Relaxed structures: Ag2ZnSiTe4

The amount of Sb in Ag2ZnSiTe4 was varied, by putting it in place of one Si atom in cells of 64 and 40 atoms. In each cell the atoms and the lattice relaxed.

Sb substituting for Si in Ag2ZnSiTe4 (I-4), 12.5% Sb, spin-polarized, relaxed in r2SCAN:
{"group": "I-4", "cell": {"a": 12.701, "c": 24.017}, "sites": [["Ag", "2c", 0, 0.5, 0.25], ["Ag", "2d", 0, 0.5, 0.75], ["Ag", "4e", 0, 0, 0.249], ["Ag", "8g", 0.0017, 0.7449, 0.8714], ["Ag", "8g", 0.0025, 0.751, 0.3763], ["Ag", "8g", 0.2455, 0.2471, 0.5007], ["Sb", "2a", 0, 0, 0], ["Si", "2b", 0, 0, 0.5], ["Si", "4f", 0, 0.5, 0.5004], ["Si", "8g", 0.2485, 0.2495, 0.2493], ["Te", "8g", 0.1105, 0.881, 0.5616], ["Te", "8g", 0.1106, 0.3794, 0.0611], ["Te", "8g", 0.111, 0.3799, 0.5621], ["Te", "8g", 0.1265, 0.8666, 0.0691], ["Te", "8g", 0.1276, 0.6412, 0.6902], ["Te", "8g", 0.1284, 0.1398, 0.1876], ["Te", "8g", 0.1303, 0.1381, 0.6893], ["Te", "8g", 0.1334, 0.3665, 0.3099], ["Zn", "8g", 0.0006, 0.2487, 0.6253], ["Zn", "8g", 0.003, 0.7436, 0.1275]]}

Sb substituting for Si in Ag2ZnSiTe4 (I-4), 12.5% Sb, spin-polarized, relaxed in PBEsol (doubtful):
{"group": "I-4", "cell": {"a": 12.502, "c": 23.988}, "sites": [["Ag", "2c", 0, 0.5, 0.25], ["Ag", "2d", 0, 0.5, 0.75], ["Ag", "4e", 0, 0, 0.2492], ["Ag", "8g", 0.0016, 0.7455, 0.8719], ["Ag", "8g", 0.0024, 0.7511, 0.376], ["Ag", "8g", 0.2457, 0.247, 0.5007], ["Sb", "2a", 0, 0, 0], ["Si", "2b", 0, 0, 0.5], ["Si", "4f", 0, 0.5, 0.5003], ["Si", "8g", 0.2489, 0.2494, 0.2493], ["Te", "8g", 0.1132, 0.8802, 0.5618], ["Te", "8g", 0.1134, 0.3786, 0.0614], ["Te", "8g", 0.1136, 0.379, 0.5622], ["Te", "8g", 0.1268, 0.6383, 0.6898], ["Te", "8g", 0.1276, 0.137, 0.1876], ["Te", "8g", 0.1286, 0.8655, 0.069], ["Te", "8g", 0.129, 0.1357, 0.6889], ["Te", "8g", 0.1313, 0.3673, 0.3102], ["Zn", "8g", 0.0003, 0.2489, 0.6251], ["Zn", "8g", 0.0025, 0.7439, 0.1275]]}

Sb substituting for Si in Ag2ZnSiTe4 (I-4), 12.5% Sb, spin-polarized, relaxed in HSE06:
{"group": "I-4", "cell": {"a": 12.734, "c": 24.086}, "sites": [["Ag", "2c", 0, 0.5, 0.25], ["Ag", "2d", 0, 0.5, 0.75], ["Ag", "4e", 0, 0, 0.2491], ["Ag", "8g", 0.0017, 0.745, 0.8717], ["Ag", "8g", 0.0022, 0.751, 0.376], ["Ag", "8g", 0.2456, 0.247, 0.5004], ["Sb", "2a", 0, 0, 0], ["Si", "2b", 0, 0, 0.5], ["Si", "4f", 0, 0.5, 0.5003], ["Si", "8g", 0.2487, 0.2494, 0.2494], ["Te", "8g", 0.1098, 0.882, 0.5613], ["Te", "8g", 0.1102, 0.3805, 0.0607], ["Te", "8g", 0.1104, 0.3808, 0.5616], ["Te", "8g", 0.1253, 0.8676, 0.0687], ["Te", "8g", 0.1286, 0.6417, 0.6905], ["Te", "8g", 0.1296, 0.1403, 0.1881], ["Te", "8g", 0.1313, 0.1389, 0.6896], ["Te", "8g", 0.1342, 0.6344, 0.1904], ["Zn", "8g", 0.0006, 0.2489, 0.6252], ["Zn", "8g", 0.0024, 0.7436, 0.1275]]}

Sb substituting for Si in Ag2ZnSiTe4 (I-4), 20% Sb, spin-polarized, relaxed in r2SCAN:
{"group": "I-4", "cell": {"a": 14.204, "c": 12.086}, "sites": [["Ag", "2b", 0, 0, 0.5], ["Ag", "2d", 0, 0.5, 0.75], ["Ag", "8g", 0.0957, 0.6991, 0.0018], ["Ag", "8g", 0.1002, 0.2044, 0.2637], ["Sb", "2a", 0, 0, 0], ["Si", "8g", 0.1029, 0.6984, 0.4983], ["Te", "8g", 0.039, 0.3458, 0.6159], ["Te", "8g", 0.0486, 0.8447, 0.8585], ["Te", "8g", 0.06, 0.3572, 0.1274], ["Te", "8g", 0.0621, 0.8406, 0.3796], ["Te", "8g", 0.2364, 0.2556, 0.8804], ["Zn", "2c", 0, 0.5, 0.25], ["Zn", "8g", 0.099, 0.206, 0.7424]]}

Sb substituting for Si in Ag2ZnSiTe4 (I-4), 20% Sb, spin-polarized, relaxed in PBEsol (doubtful):
{"group": "I-4", "cell": {"a": 13.99, "c": 12.061}, "sites": [["Ag", "2b", 0, 0, 0.5], ["Ag", "2d", 0, 0.5, 0.75], ["Ag", "8g", 0.096, 0.6979, 0.0016], ["Ag", "8g", 0.1003, 0.2036, 0.2607], ["Sb", "2a", 0, 0, 0], ["Si", "8g", 0.1027, 0.6992, 0.4986], ["Te", "8g", 0.0404, 0.3465, 0.6181], ["Te", "8g", 0.0494, 0.8426, 0.8598], ["Te", "8g", 0.0587, 0.356, 0.1272], ["Te", "8g", 0.0594, 0.8427, 0.3785], ["Te", "8g", 0.2395, 0.2537, 0.88], ["Zn", "2c", 0, 0.5, 0.25], ["Zn", "8g", 0.1003, 0.205, 0.7436]]}

Sb substituting for Si in Ag2ZnSiTe4 (I-4), 20% Sb, spin-polarized, relaxed in HSE06:
{"group": "I-4", "cell": {"a": 14.236, "c": 12.122}, "sites": [["Ag", "2b", 0, 0, 0.5], ["Ag", "2d", 0, 0.5, 0.75], ["Ag", "8g", 0.0963, 0.6983, 0.0014], ["Ag", "8g", 0.1, 0.2041, 0.2618], ["Sb", "2a", 0, 0, 0], ["Si", "8g", 0.1027, 0.6987, 0.4984], ["Te", "8g", 0.0378, 0.3452, 0.616], ["Te", "8g", 0.0478, 0.8455, 0.8602], ["Te", "8g", 0.0609, 0.3575, 0.126], ["Te", "8g", 0.0618, 0.8396, 0.38], ["Te", "8g", 0.2371, 0.2569, 0.881], ["Zn", "2c", 0, 0.5, 0.25], ["Zn", "8g", 0.0997, 0.2057, 0.7429]]}
